Relaxed structures: R-3m B6O(10-11) on P-4m2 Si3Ge(210) [diamond structure (310)]

2 cells of B6O(10-11) on 1 of Si3Ge(210), with [1-210] along [001]; the film is strained by +2.3% and −1.1% in the plane and −0.2% along its normal. The learned potential PET-MAD placed the film on the substrate, for up to three pairs of terminations. DFT then relaxed up to 6 Å on each side of the interface, with the rest of the substrate held and the rest of the film rigid, and the same atoms of each slab alone.

The interface (96 B, 13 Ge, 6 H, 16 O and 39 Si atoms), relaxed in r2SCAN+rVV10:
170
Lattice="5.496 0 0 0 8.6493 0 0 0 53.76" pbc="T T F"
H 2.479 3.709 6.696
H 4.026 5.462 7.128
H 0.542 6.645 7.582
H 1.049 2.549 7.666
H 4.925 0.759 7.777
Si 2.993 4.6 7.765
H 3.539 8.232 8.467
Ge 0.106 1.829 8.619
Si 1.391 6.06 8.661
Si 4.093 3.449 9.494
Si 2.689 7.753 9.589
Si 1.395 0.883 10.381
Ge 0 5.164 10.373
Si 2.749 2.6 11.233
Si 4.098 6.901 11.256
Ge 5.485 0.002 12.102
Si 1.411 4.33 12.107
Si 4.085 1.734 12.968
Si 2.752 6.053 12.981
Ge 0 3.46 13.836
Si 1.401 7.784 13.836
Si 2.748 0.865 14.701
Si 4.095 5.19 14.701
Si 1.401 2.595 15.566
Ge 0 6.919 15.566
Si 4.095 0 16.43
Si 2.748 4.325 16.43
Ge 0 1.73 17.295
Si 1.401 6.054 17.295
Si 4.095 3.46 18.16
Si 2.748 7.784 18.16
Si 1.401 0.865 19.025
Ge 0 5.19 19.025
Si 2.748 2.595 19.89
Si 4.095 6.919 19.89
Ge 0 0 20.755
Si 1.401 4.325 20.755
Si 4.095 1.73 21.62
Si 2.748 6.054 21.62
Ge 0 3.46 22.485
Si 1.401 7.784 22.485
Si 2.748 0.865 23.35
Si 4.095 5.19 23.35
Si 1.401 2.595 24.215
Ge 0 6.919 24.215
Si 2.712 4.376 25.078
Si 4.047 8.57 25.141
Ge 5.478 1.666 25.877
Si 1.339 6.118 26.003
Si 4.236 3.525 26.647
Si 2.804 7.672 27.018
Si 1.513 0.896 27.521
Ge 5.416 5.269 27.754
Si 2.768 2.725 28.196
Si 3.544 6.324 28.958
Si 1.747 4.678 29.143
Ge 0.749 1.112 29.712
Si 3.942 1.662 29.879
B 3.798 7.01 30.925
O 1.034 8.029 30.869
O 3.909 3.134 30.966
B 1.192 4.203 31.024
B 3.77 0.122 31.142
B 1.157 2.442 31.198
B 5.255 7.842 31.596
B 2.336 7.859 31.601
B 2.588 3.329 31.691
B 5.213 3.371 31.656
B 0.22 4.899 32.405
B 2.033 4.876 32.443
B 2.927 6.314 32.391
B 4.742 6.314 32.377
B 2.928 0.571 32.609
B 4.719 0.588 32.584
B 2.005 1.947 32.639
B 0.222 1.957 32.616
B 2.553 3.427 33.417
B 5.187 3.447 33.395
B 2.391 7.718 33.372
B 5.262 7.729 33.36
B 1.114 4.341 33.907
B 3.835 6.795 33.901
B 1.11 2.546 34.01
B 3.835 8.592 33.952
O 3.87 3.481 34.128
O 1.079 7.751 34.124
O 3.847 0.689 35.237
O 1.099 5.014 35.237
B 1.099 1.642 35.404
B 3.847 4.168 35.431
B 3.847 5.967 35.404
B 1.099 8.493 35.431
B 2.532 0.73 35.979
B 5.163 0.737 35.978
B 2.415 5.061 35.978
B 5.28 5.055 35.979
B 0.199 2.19 36.846
B 1.997 2.187 36.845
B 2.947 6.514 36.846
B 4.745 6.512 36.845
B 2.941 3.582 36.856
B 4.74 3.58 36.857
B 0.193 7.907 36.856
B 1.992 7.905 36.857
B 2.528 0.707 37.727
B 5.159 0.713 37.724
B 2.41 5.037 37.724
B 5.276 5.031 37.727
B 1.096 1.601 38.272
B 3.839 4.125 38.296
B 3.844 5.925 38.272
B 1.091 8.45 38.296
O 3.842 0.752 38.467
O 1.094 5.077 38.467
O 1.099 2.323 39.58
O 3.847 6.647 39.58
B 3.847 3.276 39.747
B 1.099 7.6 39.747
B 3.847 1.477 39.774
B 1.099 5.802 39.774
B 2.415 2.37 40.321
B 5.28 2.364 40.322
B 2.532 6.689 40.322
B 5.163 6.695 40.321
B 2.941 0.891 41.199
B 4.74 0.889 41.2
B 2.947 3.824 41.189
B 4.745 3.821 41.188
B 0.193 5.216 41.199
B 1.992 5.213 41.2
B 0.199 8.148 41.189
B 1.997 8.145 41.188
B 2.41 2.346 42.067
B 5.276 2.34 42.07
B 2.528 6.665 42.07
B 5.159 6.671 42.067
B 3.839 1.434 42.639
B 3.844 3.234 42.614
B 1.091 5.759 42.639
B 1.096 7.559 42.614
O 1.094 2.385 42.809
O 3.842 6.71 42.809
O 3.844 3.961 43.907
O 1.096 8.286 43.907
B 3.843 0.57 44.087
B 1.095 3.116 44.113
B 1.095 4.894 44.087
B 3.843 7.441 44.113
B 2.534 3.999 44.644
B 5.155 3.999 44.645
B 2.407 8.323 44.645
B 5.282 8.324 44.644
B 2.938 1.131 45.519
B 4.75 1.131 45.518
B 0.191 2.503 45.522
B 2.002 2.503 45.521
B 0.19 5.456 45.519
B 2.002 5.456 45.518
B 2.938 6.828 45.522
B 4.75 6.827 45.521
B 2.611 3.982 46.411
B 5.074 3.983 46.41
B 2.326 8.308 46.41
B 5.359 8.306 46.411
B 3.845 0.463 46.831
B 1.097 3.183 46.815
B 1.097 4.788 46.831
B 3.845 7.508 46.815
O 3.844 3.977 47.091
O 1.096 8.302 47.091

The strained slab of R-3m B6O(10-11) alone (96 B and 16 O atoms), relaxed in r2SCAN+rVV10:
112
Lattice="5.496 0 0 0 8.6493 0 0 0 30.24" pbc="T T F"
O 3.847 3.427 7.019
O 1.099 7.752 7.019
B 1.099 2.626 7.317
B 1.099 4.232 7.321
B 3.847 6.951 7.317
B 3.847 8.556 7.321
B 2.619 3.432 7.71
B 5.075 3.432 7.71
B 2.327 7.757 7.71
B 5.367 7.757 7.71
B 2.94 0.563 8.603
B 4.753 0.563 8.603
B 0.191 1.97 8.61
B 2.007 1.97 8.61
B 0.192 4.888 8.603
B 2.006 4.888 8.603
B 2.939 6.295 8.61
B 4.755 6.295 8.61
B 2.547 3.414 9.485
B 5.146 3.414 9.485
B 2.398 7.739 9.485
B 5.295 7.739 9.485
B 1.099 2.501 10.044
B 1.099 4.306 10.025
B 3.847 6.826 10.044
B 3.847 8.63 10.025
O 3.846 3.447 10.241
O 1.098 7.772 10.241
O 3.847 0.692 11.334
O 1.099 5.016 11.334
B 1.098 1.644 11.502
B 3.846 4.171 11.529
B 3.846 5.969 11.502
B 1.098 8.495 11.529
B 2.531 0.733 12.076
B 5.163 0.739 12.076
B 2.415 5.063 12.076
B 5.279 5.057 12.076
B 0.199 2.192 12.944
B 1.997 2.189 12.943
B 2.947 6.517 12.944
B 4.745 6.514 12.943
B 2.941 3.585 12.954
B 4.74 3.582 12.955
B 0.193 7.909 12.954
B 1.992 7.907 12.955
B 2.527 0.709 13.824
B 5.158 0.715 13.822
B 2.41 5.04 13.822
B 5.275 5.034 13.824
B 1.096 1.603 14.369
B 3.838 4.127 14.394
B 3.844 5.928 14.369
B 1.09 8.452 14.394
O 3.842 0.754 14.564
O 1.094 5.079 14.564
O 1.099 2.325 15.677
O 3.847 6.65 15.677
B 3.846 3.278 15.844
B 1.098 7.602 15.844
B 3.846 1.48 15.872
B 1.098 5.804 15.872
B 2.415 2.372 16.419
B 5.279 2.366 16.419
B 2.531 6.691 16.419
B 5.163 6.697 16.419
B 2.941 0.894 17.297
B 4.74 0.891 17.298
B 2.947 3.826 17.287
B 4.745 3.823 17.285
B 0.193 5.218 17.297
B 1.992 5.216 17.298
B 1.997 8.147 17.285
B 0.199 8.15 17.287
B 2.41 2.348 18.164
B 5.275 2.343 18.167
B 2.527 6.667 18.167
B 5.158 6.673 18.164
B 3.838 1.436 18.737
B 3.844 3.237 18.712
B 1.09 5.761 18.737
B 1.096 7.561 18.712
O 1.094 2.388 18.907
O 3.842 6.712 18.907
O 3.843 3.964 20.004
O 1.095 8.288 20.004
B 3.842 0.572 20.184
B 1.094 3.118 20.21
B 1.095 4.896 20.184
B 3.842 7.443 20.21
B 2.534 4.002 20.741
B 5.154 4.001 20.743
B 2.406 8.326 20.743
B 5.282 8.326 20.741
B 2.938 1.133 21.616
B 4.749 1.134 21.616
B 0.19 2.506 21.62
B 2.001 2.505 21.619
B 0.19 5.458 21.616
B 2.001 5.458 21.616
B 2.938 6.83 21.62
B 4.749 6.83 21.619
B 2.611 3.984 22.508
B 5.074 3.986 22.507
B 2.325 8.31 22.507
B 5.359 8.308 22.508
B 3.845 0.466 22.929
B 1.097 3.186 22.913
B 1.097 4.79 22.929
B 3.845 7.51 22.913
O 3.844 3.979 23.189
O 1.095 8.304 23.189
